Relaxed surfaces of Cs3Ti8O16 (C2/m)

Miller indices refer to the conventional cell with roughly a = 35.2 Å, b = 3.9 Å, c = 6.0 Å, beta = 90.2°. A slab's termination, or an adsorbate's site, needn't be the most stable one. Unless it was free, the lattice is the bulk crystal's, which may come from another functional.

A (100) slab (3 Cs, 16 O and 8 Ti atoms), relaxed in r2SCAN:
27
Lattice="3.9413 0 0 0 5.9824 0 0 0 32.3202" pbc="T T F"
Cs 0 4.509 8.149
O 1.971 0.024 9.843
O 1.971 3.066 9.828
Ti 1.971 1.577 10.889
Ti 1.971 4.568 11.095
O 0 1.552 11.422
O 0 4.504 11.415
O 1.971 0.093 12.483
O 1.971 3.023 12.476
Ti 0 0.026 12.904
Ti 0 3.002 13.019
O 0 1.509 14.068
O 0 4.547 14.053
Cs 1.971 0.061 16.16
O 0 1.558 18.267
O 0 4.595 18.253
Ti 0 3.103 19.302
Ti 0 0.097 19.416
O 1.971 0.029 19.837
O 1.971 3.082 19.844
O 0 1.601 20.905
O 0 4.553 20.899
Ti 1.971 1.538 21.225
Ti 1.971 4.528 21.432
O 1.971 0.099 22.477
O 1.971 3.039 22.492
Cs 0 1.597 24.171

A (110) slab (9 Cs, 48 O and 24 Ti atoms), relaxed in r2SCAN:
81
Lattice="5.9824 0 0 0.0614 17.2442 0 0 0 27.647" pbc="T T F"
O 4.545 1.883 8.056
Cs 1.514 7.267 8.105
O 1.442 1.832 8.179
Ti 2.994 2.844 8.483
Ti 5.987 2.97 8.511
O 1.49 4.362 8.542
O 4.519 4.396 8.595
O 5.991 10.545 9.006
O 3.093 10.566 8.963
Ti 1.548 11.54 9.442
Ti 4.536 11.716 9.45
O 6.017 13.049 9.599
O 3.051 13.059 9.632
Cs 5.995 16.734 9.697
O 5.971 3.097 10.369
O 3.027 3.186 10.432
Ti 4.446 4.766 10.432
Ti 1.501 4.591 10.466
O 2.987 5.917 10.514
O 5.968 5.855 10.572
Cs 4.519 8.572 10.707
O 4.533 11.701 11.317
O 1.554 11.835 11.409
Ti 0.085 13.326 11.468
Ti 3.018 13.396 11.472
O 1.523 14.484 11.602
O 4.561 14.405 11.665
O 1.527 1.412 12.172
O 4.522 1.394 12.185
Ti 3.07 2.437 12.294
Ti 0.079 2.573 12.295
O 4.511 4.037 12.412
O 1.537 4.071 12.393
Cs 1.522 7.304 12.689
O 0.076 9.977 13.131
O 3.015 9.976 13.115
Ti 1.549 11.07 13.28
Ti 4.539 11.213 13.262
O 0.055 12.616 13.353
O 3.032 12.626 13.389
Cs 0.062 16.344 13.822
O 3.012 2.819 14.26
O 5.989 2.828 14.296
Ti 1.506 4.231 14.388
Ti 4.495 4.375 14.37
O 3.03 5.468 14.535
O 5.969 5.467 14.52
Cs 4.523 8.14 14.962
O 1.534 11.408 15.238
O 4.507 11.374 15.256
Ti 5.966 12.872 15.355
Ti 2.974 13.009 15.355
O 4.517 14.033 15.477
O 1.522 14.052 15.465
O 1.484 1.038 15.985
O 4.523 0.959 16.047
Ti 3.028 2.047 16.177
Ti 5.96 2.118 16.182
O 4.491 3.608 16.241
O 1.511 3.743 16.333
Cs 1.525 6.872 16.943
O 3.058 9.528 17.136
O 0.077 9.591 17.078
Ti 1.599 10.679 17.218
Ti 4.544 10.855 17.183
O 3.018 12.259 17.218
O 0.074 12.348 17.281
Cs 0.112 15.954 17.948
O 2.994 2.385 18.018
O 0.027 2.395 18.051
Ti 1.509 3.727 18.199
Ti 4.497 3.903 18.207
O 0.054 4.899 18.644
O 2.952 4.878 18.686
O 1.526 11.049 19.054
O 4.554 11.083 19.108
Ti 0.057 12.475 19.138
Ti 3.051 12.602 19.166
Cs 4.529 8.181 19.549
O 4.603 13.613 19.471
O 1.5 13.563 19.593

A (310) slab (9 Cs, 48 O and 24 Ti atoms), relaxed in r2SCAN:
81
Lattice="5.9824 0 0 0.0614 18.1227 0 0 0 28.8774" pbc="T T F"
O 5.93 3.619 8.427
O 3.069 3.591 8.456
Ti 1.522 4.921 8.802
O 3.054 6.108 8.933
Ti 4.51 4.927 8.984
O 5.966 6.109 8.975
Cs 4.543 9.22 9.432
O 1.499 1.427 9.635
O 4.518 1.458 9.712
Ti 0.033 2.507 9.945
Ti 2.99 2.455 9.955
O 1.523 3.913 10.526
O 4.512 4.052 10.605
Cs 6.025 16.95 10.685
O 4.564 11.81 11.047
O 1.527 11.788 11.084
Cs 1.539 7.073 11.34
O 1.484 14.301 11.541
Ti 0.063 13.064 11.595
Ti 3.047 13.235 11.595
O 4.615 14.296 11.616
O 3.022 2.302 12.001
O 5.977 2.325 11.966
O 0.091 9.619 12.249
O 3.058 9.573 12.169
Ti 1.478 3.629 12.521
Ti 4.468 3.713 12.6
Ti 1.614 10.645 12.592
Ti 4.546 10.803 12.69
O 2.977 4.779 12.935
O 0.048 4.762 12.956
O 1.528 0.108 13.233
O 4.521 0.087 13.212
O 0.056 12.239 13.246
O 3.029 12.103 13.257
Cs 4.531 7.362 13.497
Ti 3.076 1.07 13.605
Ti 0.078 1.203 13.657
O 4.517 2.529 14.231
O 1.549 2.584 14.206
Cs 0.075 15.561 14.434
O 1.525 10.468 14.637
O 4.495 10.414 14.661
Ti 5.967 11.796 15.212
Ti 2.968 11.928 15.264
Cs 1.515 5.635 15.371
O 0.005 0.759 15.623
O 3.015 0.894 15.612
O 4.515 12.889 15.637
O 1.523 12.912 15.654
O 3.065 8.218 15.932
O 5.993 8.235 15.912
Ti 1.498 2.193 16.177
Ti 4.43 2.352 16.277
Ti 1.574 9.283 16.268
Ti 4.563 9.368 16.346
O 5.953 3.378 16.618
O 2.986 3.424 16.699
O 0.065 10.672 16.902
O 3.019 10.696 16.867
O 1.492 16.825 17.25
O 4.622 16.82 17.334
Ti 3.059 17.887 17.275
Ti 0.061 18.056 17.275
Cs 4.507 5.923 17.528
O 1.481 1.188 17.821
O 4.518 1.211 17.786
Cs 0.086 14.17 18.184
O 1.529 8.945 18.263
O 4.519 9.084 18.342
Ti 3.052 10.543 18.913
Ti 6.008 10.49 18.922
O 1.523 11.539 19.156
O 4.543 11.57 19.232
Cs 1.495 3.775 19.435
O 0.076 6.888 19.893
O 2.987 6.889 19.935
Ti 1.531 8.071 19.884
Ti 4.519 8.076 20.065
O 0.111 9.379 20.44
O 2.972 9.406 20.412
